Relaxed structures: amorphous Hf58Sc23Al19 oxide

A learned potential made each cell by melting and quenching, and DFT then relaxed it at 0 K.

A cell of the glass, with its volume free (Al7Hf21O66Sc9), relaxed in r2SCAN+rVV10:
103
Lattice="10.6831 0 0 0 10.6831 0 0 0 10.6831" pbc="T T T"
O 3.527 3.023 0.084
O 4.758 5.823 0.084
O 9.451 9.1 0.121
Hf 2.018 1.611 0.196
Al 6.085 4.598 0.207
O 1.18 10.373 0.362
Sc 9.91 0.365 0.597
O 7.663 0.37 0.993
O 2.331 6.409 0.992
O 7.42 5.308 1.1
Al 4.665 1.948 1.251
Hf 4.112 7.474 1.341
Hf 3.187 4.532 1.448
O 1.47 3.331 1.526
O 9.809 5.08 1.488
O 5.252 3.719 1.611
Hf 7.751 8.854 1.691
Sc 0.505 6.678 1.809
O 3.152 1.245 1.968
O 9.556 2.046 2.073
O 5.979 7.757 2.304
O 8.871 7.324 2.4
O 3.281 8.874 2.377
O 9.408 10.016 2.439
Al 8.331 5.629 2.574
O 5.79 1.507 2.667
Hf 10.62 3.622 2.744
O 4.106 5.986 2.819
Hf 7.974 1.151 2.965
O 3.33 3.642 3.32
O 6.943 10.039 3.259
O 1.163 5.389 3.352
O 0.856 8.013 3.532
Sc 5.489 3.497 3.614
Sc 2.494 1.779 3.807
O 6.994 5.484 3.814
O 9.349 4.882 3.932
O 1.449 10.608 3.971
Al 5.553 0.319 4.07
O 7.442 2.918 4.069
Hf 5.51 6.862 4.081
Hf 10.344 9.666 4.092
Hf 2.743 9.006 4.236
O 0.736 2.792 4.466
O 9.253 0.669 4.577
O 4.461 1.814 4.726
Sc 2.814 5.157 4.677
Sc 0.014 6.469 4.742
O 4.522 9.787 4.818
Al 8.066 4.355 5.101
O 4.868 4.988 5.061
O 3.559 7.252 5.115
O 9.532 8.159 5.229
O 6.537 7.98 5.435
O 6.609 0.623 5.539
O 2.728 3.638 6.082
O 1.425 6.125 6.146
O 2.196 1.249 6.245
Al 1.083 2.694 6.237
O 1.809 9.079 6.206
Hf 8.409 1.192 6.309
O 9.531 5.743 6.253
O 8.592 3.255 6.389
O 7.057 5.383 6.489
Hf 8.205 7.267 6.501
Hf 4.042 2.143 6.631
Al 5.282 5.079 6.736
Hf 6.07 9.609 6.716
O 8.193 9.862 6.972
O 10.487 1.295 7.065
Hf 2.79 7.536 7.237
O 4.673 0.417 7.416
O 5.408 3.458 7.365
O 0.595 3.673 7.646
Hf 1.356 10.549 7.57
Hf 0.097 5.612 7.846
O 4.373 6.141 7.756
O 4.567 8.591 7.751
O 6.948 7.961 7.917
O 7.704 1.918 8.138
Sc 7.36 3.884 8.113
O 9.227 7.151 8.382
O 10.533 9.49 8.393
O 1.503 6.823 8.593
Sc 9.903 2.475 8.706
O 2.417 9.162 8.729
O 6.44 10.139 8.91
O 2.588 0.971 8.971
Hf 8.487 9.18 8.986
O 9.28 4.516 9.068
Hf 5.579 7.165 9.183
Hf 4.189 10.208 9.185
O 6.811 5.507 9.301
O 8.938 0.538 9.513
Hf 6.974 1.146 9.923
Sc 0.758 8.575 9.914
O 6.677 3.109 10.126
O 0.187 2.063 10.3
Hf 8.726 6.059 10.365
O 4.575 8.515 10.356
O 7.371 7.835 10.465
O 4.996 0.804 10.603
O 10.558 6.859 10.608

A cell of the glass, with its volume free (Al6Hf21O63Sc8), relaxed in r2SCAN+rVV10:
98
Lattice="10.6337 0 0 0 10.6337 0 0 0 10.6337" pbc="T T T"
Hf 3.75 1.194 0.092
O 9.049 6.578 0.122
O 2.381 10.039 0.102
O 9.856 0.151 0.16
Hf 1.504 4.236 0.195
O 6.235 7.852 0.182
O 6.881 4.867 0.289
O 3.206 7.382 0.509
O 1.994 2.251 0.564
O 7.096 2.179 0.821
Sc 8.465 3.722 1.145
O 3.388 4.526 1.12
O 10.491 3.537 1.246
Hf 5.332 3.767 1.179
O 0.141 8.55 1.273
O 4.535 9.935 1.288
O 1.163 5.816 1.407
O 7.555 10.43 1.429
O 4.741 1.833 1.832
Hf 10.08 6.747 2.025
Sc 6.367 8.752 2.086
Hf 9.567 10.009 2.166
Hf 3.321 6.224 2.259
Hf 2.773 9.401 2.258
Hf 0.779 2.097 2.363
O 1.11 0.104 2.466
O 8.65 5.359 2.466
O 5.239 5.492 2.465
O 8.517 8.184 2.452
O 9.409 1.418 2.616
Hf 6.618 1.358 2.824
O 6.891 3.484 2.753
O 4.378 8.012 2.894
O 1.92 7.737 3.074
O 2.512 2.657 3.316
Hf 6.92 5.366 3.586
O 6.216 10.084 3.621
O 6.575 7.519 3.863
O 3.524 10.28 3.897
Al 3.554 1.395 4.029
O 2.622 5.343 4.029
O 9.57 9.807 4.142
O 10.311 6.95 4.195
O 5.137 2.082 4.343
O 0.219 2.833 4.299
O 7.663 1.441 4.61
Sc 8.463 8.168 4.562
Sc 9.692 1.255 4.752
Hf 5.178 8.751 4.801
Hf 1.72 6.952 4.879
O 8.166 5.992 5.095
Hf 1.922 3.663 5.159
O 6.152 4.598 5.331
O 2.768 1.73 5.587
O 3.591 7.708 5.602
Al 5.12 3.234 5.677
Al 9.774 5.912 5.743
O 0.387 0.284 5.934
O 0.791 5.327 5.86
O 3.635 3.955 6.322
O 8.393 9.707 6.344
O 6.385 7.655 6.444
O 5.769 10.113 6.402
Hf 7.281 0.951 6.483
O 1.32 8.177 6.533
O 8.985 1.973 6.802
O 9.549 7.372 6.766
Hf 6.904 5.774 6.915
O 5.766 2.231 7.019
Hf 10.34 9.344 6.975
Al 2.978 8.48 7.065
O 3.145 10.178 7.08
Hf 1.77 1.105 7.187
O 0.947 2.961 7.185
O 8.958 4.993 7.287
Sc 4.669 0.606 7.739
Sc 7.386 8.813 7.844
Hf 9.818 3.338 8.049
O 5.589 4.987 8.068
Sc 4.031 3.863 8.388
O 0.718 10.445 8.386
O 7.344 0.174 8.531
O 3.162 1.771 8.582
O 3.572 7.845 8.573
O 7.603 6.808 8.673
Hf 9.759 6.598 8.816
O 9.408 8.783 8.827
O 0.024 4.785 9.328
O 2.66 5.1 9.271
O 0.933 7.475 9.351
O 4.917 10.574 9.527
Al 2.561 6.811 9.576
O 8.934 2.58 9.671
O 4.749 2.912 10.083
Hf 0.55 9.424 10.115
Hf 8.051 0.871 10.27
Sc 4.478 8.78 10.278
Al 7.27 6.489 10.408

A cell of the glass, with its volume free (Al8Hf21O66Sc8), relaxed in r2SCAN+rVV10:
103
Lattice="10.8127 0 0 0 10.8127 0 0 0 10.8127" pbc="T T T"
Sc 4.838 0.798 0.029
Al 0.515 6.974 0.06
Hf 0.879 1.359 0.236
O 8.852 9.171 0.187
O 2.257 7.241 0.304
O 2.736 0.742 0.372
O 6.898 7.236 0.454
O 9.222 2.807 0.781
Hf 2.559 9.389 0.817
O 3.891 4.945 0.893
O 1.429 3.164 1.19
Hf 7.168 9.091 1.32
O 10.54 7.689 1.449
Hf 10.435 4.256 1.488
Sc 10.303 9.78 1.612
Hf 6.736 5.656 1.721
O 4.244 10.091 1.669
O 8.074 0.179 1.769
O 4.99 1.924 1.803
Hf 3.4 3.248 1.798
Sc 7.369 2.25 1.864
O 8.73 5.344 1.994
O 0.261 0.822 2.086
O 1.501 9.456 2.5
O 6.534 3.878 2.828
O 7.585 7.417 2.836
O 5.341 6.522 3.009
Hf 9.57 6.99 2.988
O 0.226 5.462 3.053
Hf 4.818 0.344 3.266
O 2.795 1.77 3.268
O 6.249 9.509 3.317
O 8.912 2.447 3.445
O 9.393 9.182 3.393
O 3.603 4.175 3.608
Sc 8.442 0.317 3.728
O 6.643 1.299 3.706
Hf 1.461 0.26 3.774
Al 6.265 7.831 4.038
O 3.481 10.316 4.407
Hf 4.154 5.954 4.542
O 10.324 0.509 4.583
O 2.366 6.954 4.562
Hf 6.281 3.082 4.659
O 0.912 3.686 4.846
O 10.347 7.33 4.841
Hf 0.782 5.731 5.02
Hf 9.875 2.885 5.111
O 4.825 7.762 5.149
O 4.67 1.966 5.16
Hf 2.844 2.966 5.192
O 5.869 4.958 5.344
Hf 10.107 9.304 5.347
O 1.196 9.504 5.259
O 9.472 4.927 5.414
O 1.704 1.375 5.529
Sc 3.067 8.749 5.534
O 7.376 7.354 5.589
O 8.206 10.414 5.683
O 7.876 3.1 5.888
O 2.91 5.003 6.111
Hf 7.685 5.369 6.394
O 10.189 1.875 6.887
Hf 7.393 8.993 6.906
O 5.521 9.688 7.026
Sc 4.586 0.769 7.091
O 0.634 6.022 7.131
O 9.545 8.488 7.219
O 2.842 10.462 7.174
Sc 8.12 1.45 7.315
O 3.048 2.509 7.299
Hf 1.237 1.18 7.445
O 2.651 7.748 7.428
O 6.162 1.972 7.52
Al 2.375 5.994 7.525
Al 10.13 6.907 7.908
O 6.367 4.872 7.981
O 8.62 6.057 8.027
O 0.617 10.176 8.144
Al 2.137 9.245 8.248
O 8.197 10.491 8.298
O 6.927 8.134 8.62
O 8.274 2.797 8.784
Al 2.919 3.261 8.933
O 4.719 0.277 8.98
O 2.788 5.086 9.005
Hf 5.129 9.056 9.06
O 1.443 2.288 9.205
Hf 6.261 3.247 9.168
Hf 9.766 9.67 9.292
Sc 6.784 6.313 9.442
O 10.765 7.711 9.35
O 4.765 6.994 9.614
O 3.141 9.187 9.657
O 4.34 2.826 9.873
O 9.944 0.823 9.974
Al 8.622 1.913 10.228
Al 3.484 6.093 10.448
O 6.879 1.784 10.674
O 6.675 4.648 10.711
O 5.974 9.771 10.721
O 0.059 5.313 10.786
O 0.717 9.941 10.797

A cell of the glass, with its volume free (Al6Hf21O63Sc8), relaxed in r2SCAN+rVV10:
98
Lattice="10.5155 0 0 0 10.5155 0 0 0 10.5155" pbc="T T T"
O 8.272 7.843 0.013
Hf 1.776 8.049 0.002
Hf 2.491 0.858 0.077
Hf 4.688 6.306 0.222
O 4.592 1.602 0.319
Sc 0.094 4.356 0.526
O 8.293 0.198 0.684
O 0.954 0.01 1.224
Al 8.053 1.909 1.209
O 1.899 2.585 1.165
Hf 7.861 6.268 1.339
O 3.487 7.978 1.323
Sc 9.734 9.392 1.334
Al 3.089 4.018 1.484
O 6.077 7.269 1.557
O 5.768 9.862 1.591
O 1.671 5.096 1.67
O 9.547 2.757 1.792
O 0.886 7.997 1.904
O 4.231 5.471 2.037
O 3.194 0.14 2.091
O 9.591 5.551 2.195
Hf 4.897 1.165 2.265
Al 5.005 8.419 2.253
Sc 0.587 1.53 2.442
O 8.495 8.072 2.498
O 6.86 1.825 2.573
O 4.143 3.052 2.623
O 7.231 4.707 2.643
Sc 2.419 8.989 2.93
Hf 0.754 6.259 3.049
O 9.906 10.457 3.327
Hf 5.384 4.558 3.428
Sc 8.919 4.132 3.682
O 4.325 8.469 3.845
O 0.428 4.586 4.186
O 2.211 7.064 4.248
O 4.851 0.851 4.32
O 1.382 1.886 4.304
Hf 8.898 8.884 4.262
O 5.883 6.281 4.442
O 10.266 7.367 4.526
Hf 6.825 1.612 4.734
O 8.735 2.328 4.653
O 3.581 4.837 4.737
O 1.985 9.627 4.78
O 7.506 10.227 4.925
O 5.9 3.424 5.088
Hf 1.9 3.697 5.189
Hf 4.058 6.853 5.17
Sc 10.228 1.116 5.457
O 8.406 5.006 5.515
Hf 3.237 0.499 5.558
O 7.948 7.947 5.807
Hf 1.071 8.135 5.829
O 10.101 9.598 5.923
O 3.19 2.37 6.174
Hf 6.974 6.315 6.273
O 0.215 3.154 6.431
O 6.472 1.191 6.675
Sc 4.62 3.828 6.665
O 2.926 7.527 6.726
Al 9.466 4.404 6.823
O 5.058 5.733 6.815
O 1.251 0.677 6.875
O 5.696 8.227 6.866
Hf 7.17 9.606 6.903
O 2.467 4.391 7.118
O 3.958 10.173 7.098
O 10.364 5.803 7.446
O 8.991 0.897 7.481
O 0.697 8.163 7.827
Hf 1.506 2.443 7.997
O 8.381 3.604 7.965
O 7.731 6.093 8.139
Hf 4.06 8.506 8.172
O 8.624 8.891 8.171
Hf 10.419 10.085 8.18
Hf 7.393 1.846 8.353
O 5.707 3.267 8.395
Sc 1.658 5.638 8.427
O 3.18 2.063 8.936
Hf 9.447 7.126 8.897
O 6.642 10.468 8.879
O 0.766 1.09 9.346
O 0.877 3.914 9.255
Al 7.56 4.571 9.304
O 3.118 6.882 9.369
O 2.817 9.565 9.581
Al 4.539 2.905 9.661
O 5.409 8.077 9.651
O 0.602 6.455 10.028
O 10.504 8.977 9.982
O 7.521 2.738 10.246
O 8.917 5.268 10.263
O 3.825 4.349 10.357
O 6.421 5.372 10.427
Hf 6.854 9.285 10.476

A cell of the glass, with its volume free (Al7Hf21O66Sc9), relaxed in r2SCAN+rVV10:
103
Lattice="10.7232 0 0 0 10.7232 0 0 0 10.7232" pbc="T T T"
O 1.407 4.993 0.039
Al 8.16 8.189 0.092
O 4.073 6.953 0.312
O 6.279 3.662 0.467
O 3.744 4.137 0.476
O 2.211 10.093 0.585
Hf 0.409 8.405 0.843
O 7.195 1.117 0.977
Sc 9.203 1.054 0.974
O 8.668 3.13 1.031
Al 4.252 2.563 1.087
Hf 10.376 4.371 1.146
O 0.259 2.326 1.183
O 10.479 10.277 1.209
Sc 3.741 8.81 1.301
O 5.646 9.417 1.256
Sc 2.834 5.737 1.466
O 10.361 6.613 1.61
Hf 1.456 0.832 1.779
Al 7.007 2.75 1.824
O 8.161 8.483 1.808
O 2.969 2.047 2.257
O 1.795 7.939 2.345
O 5.379 2.28 2.436
O 1.335 4.95 2.687
O 4.472 7.64 2.732
Hf 6.454 8.492 2.837
O 9.549 4.623 3.051
O 6.583 6.34 3.051
O 3.807 5.018 3.184
O 3.43 10.128 3.202
O 7.487 3.316 3.44
O 6.304 10.497 3.407
Hf 10.706 6.352 3.55
O 1.004 0.223 3.609
O 9.026 1.251 3.575
Hf 4.562 0.993 3.69
Al 9.433 2.969 3.864
O 0.544 2.884 4.217
Hf 7.603 5.166 4.208
Hf 1.899 9.065 4.177
Hf 2.382 4.084 4.262
O 0.035 8.22 4.336
Hf 4.631 6.508 4.393
Hf 7.677 0.327 4.742
O 9.059 6.42 4.821
O 5.676 8.241 4.838
O 3.102 2.203 4.904
O 2.906 7.53 5.067
Hf 1.336 1.334 5.326
O 1.018 5.378 5.33
O 8.077 9.197 5.316
O 5.706 1.082 5.353
O 8.941 3.72 5.451
O 6.154 5.6 5.562
O 3.508 5.187 5.822
O 1.639 10.167 5.922
Hf 9.575 7.894 6.22
Al 2.082 6.528 6.326
O 8.183 1.189 6.538
Al 8.036 2.906 6.709
O 6.349 3.27 6.698
O 0.827 7.815 6.739
Hf 6.313 8.441 6.68
O 0.374 2.202 6.805
Sc 10.501 4.254 6.771
Hf 5.411 1.483 7.326
Hf 5.184 4.868 7.295
O 7.865 7.461 7.382
O 9.845 9.576 7.386
O 4.913 7.25 7.478
Al 0.981 9.493 7.478
O 6.352 10.203 7.532
O 9.956 6.078 7.598
O 3.705 0.669 7.658
O 4.106 3.236 7.895
O 8.935 3.511 8.059
O 2.197 6.183 8.088
O 2.498 9.022 8.287
Sc 8.386 10.703 8.278
O 0.897 4.092 8.462
O 0.95 0.158 8.654
Sc 0.297 2.026 8.837
O 6.696 4.783 8.813
Sc 8.227 6.033 8.827
O 6.667 1.503 8.984
O 4.282 5.46 9.08
Hf 3.588 7.549 9.075
Hf 2.78 3.97 9.295
Hf 0.458 6.168 9.295
Hf 2.891 0.116 9.355
O 9.255 1.363 9.649
O 2.148 2.116 9.783
Sc 7.789 3.046 9.786
O 4.422 9.379 9.821
O 7.735 9.663 9.92
O 9.556 5.039 10.142
O 9.774 7.753 10.057
O 7.12 6.858 10.344
O 1.666 7.555 10.272
Hf 6.019 10.682 10.461
Sc 5.647 5.455 10.579
O 4.408 1.203 10.671

A cell of the glass, with its volume free (Al8Hf21O66Sc8), relaxed in r2SCAN+rVV10:
103
Lattice="10.8228 0 0 0 10.8228 0 0 0 10.8228" pbc="T T T"
O 5.499 6.781 0.106
Hf 1.216 1.329 0.162
Al 3.424 3.2 0.208
O 5.864 0.593 0.33
O 3.358 4.961 0.365
O 6.79 8.901 0.463
Hf 6.444 2.591 0.582
O 0.829 10.186 0.582
Hf 10.166 5.877 0.812
Al 7.11 7.24 0.779
O 2.711 7.92 1.103
O 10.375 2.129 1.266
O 8.949 10.508 1.311
O 2.256 2.503 1.432
O 10.451 7.83 1.359
O 4.687 2.73 1.5
Sc 5.011 9.666 1.463
Al 10.335 9.575 1.611
Hf 4.206 6.355 1.666
O 1.003 5.577 1.892
O 3.458 10.768 1.868
O 7.646 2.325 2.152
O 9.271 4.632 2.328
O 7.705 7.135 2.449
O 5.427 5.099 2.599
Al 9.641 2.886 2.727
Sc 1.332 7.561 2.658
O 5.1 7.96 2.717
O 6.342 10.274 2.85
Hf 3.562 1.606 2.899
O 0.26 9.551 3.23
O 2.959 6.31 3.303
Hf 1.796 4.495 3.394
O 0.383 3.168 3.665
Hf 6.927 8.528 3.712
Hf 7.477 0.905 3.765
Sc 8.746 5.888 3.86
O 2.637 8.75 3.859
O 1.953 0.998 4.042
O 9.343 1.657 4.044
O 3.446 3.506 3.952
O 8.517 9.84 3.974
O 10.55 7.018 4.131
Al 1.682 10.128 4.122
O 5.073 1.227 4.169
Hf 5.449 4.268 4.395
O 6.904 2.791 4.838
O 6.97 5.465 4.946
Hf 3.888 7.506 4.868
Hf 9.941 8.82 4.987
Sc 0.308 1.759 5.121
O 9.488 4.631 5.249
O 1.569 5.207 5.22
O 8.267 7.596 5.158
O 5.759 8.132 5.335
O 4.376 5.634 5.52
O 0.879 10.015 5.713
O 7.174 0.308 5.795
Hf 5.483 1.381 6.124
Sc 8.256 3.462 6.272
Sc 10.796 5.737 6.273
O 4.72 3.25 6.402
O 1.488 2.625 6.547
Sc 2.938 4.342 6.459
O 2.993 8.092 6.485
Hf 6.915 6.824 6.573
O 0.131 7.714 6.677
O 9.19 9.624 6.764
O 9.657 1.867 6.881
Al 1.519 8.824 6.937
O 4.258 0.517 7.387
O 6.855 2.24 7.545
O 7.009 4.888 7.472
Hf 8.252 0.389 7.567
O 1.309 4.937 7.74
O 9.62 4.303 7.805
O 8.603 6.895 7.861
Hf 0.393 3.062 8.121
O 5.842 7.375 8.123
Hf 5.52 3.747 8.32
O 3.859 4.828 8.305
Sc 9.85 8.474 8.312
O 1.091 9.095 8.637
O 6.615 10.669 8.707
Hf 8.315 5.237 9.099
O 9.073 10.073 9.209
Hf 4.706 0.394 9.295
O 3.09 7.288 9.374
O 10.639 1.698 9.535
Hf 2.223 5.49 9.505
Al 4.837 7.628 9.47
O 4.65 2.486 9.757
O 1.904 3.229 9.783
O 2.693 0.357 9.943
O 6.717 4.169 9.999
O 0.434 6.238 9.979
O 4.388 9.301 10.063
O 7.981 1.757 10.238
Hf 2.278 9.111 10.301
O 9.532 4.195 10.412
Al 9.485 2.476 10.641
O 8.395 6.564 10.642
Hf 7.716 10.506 10.621
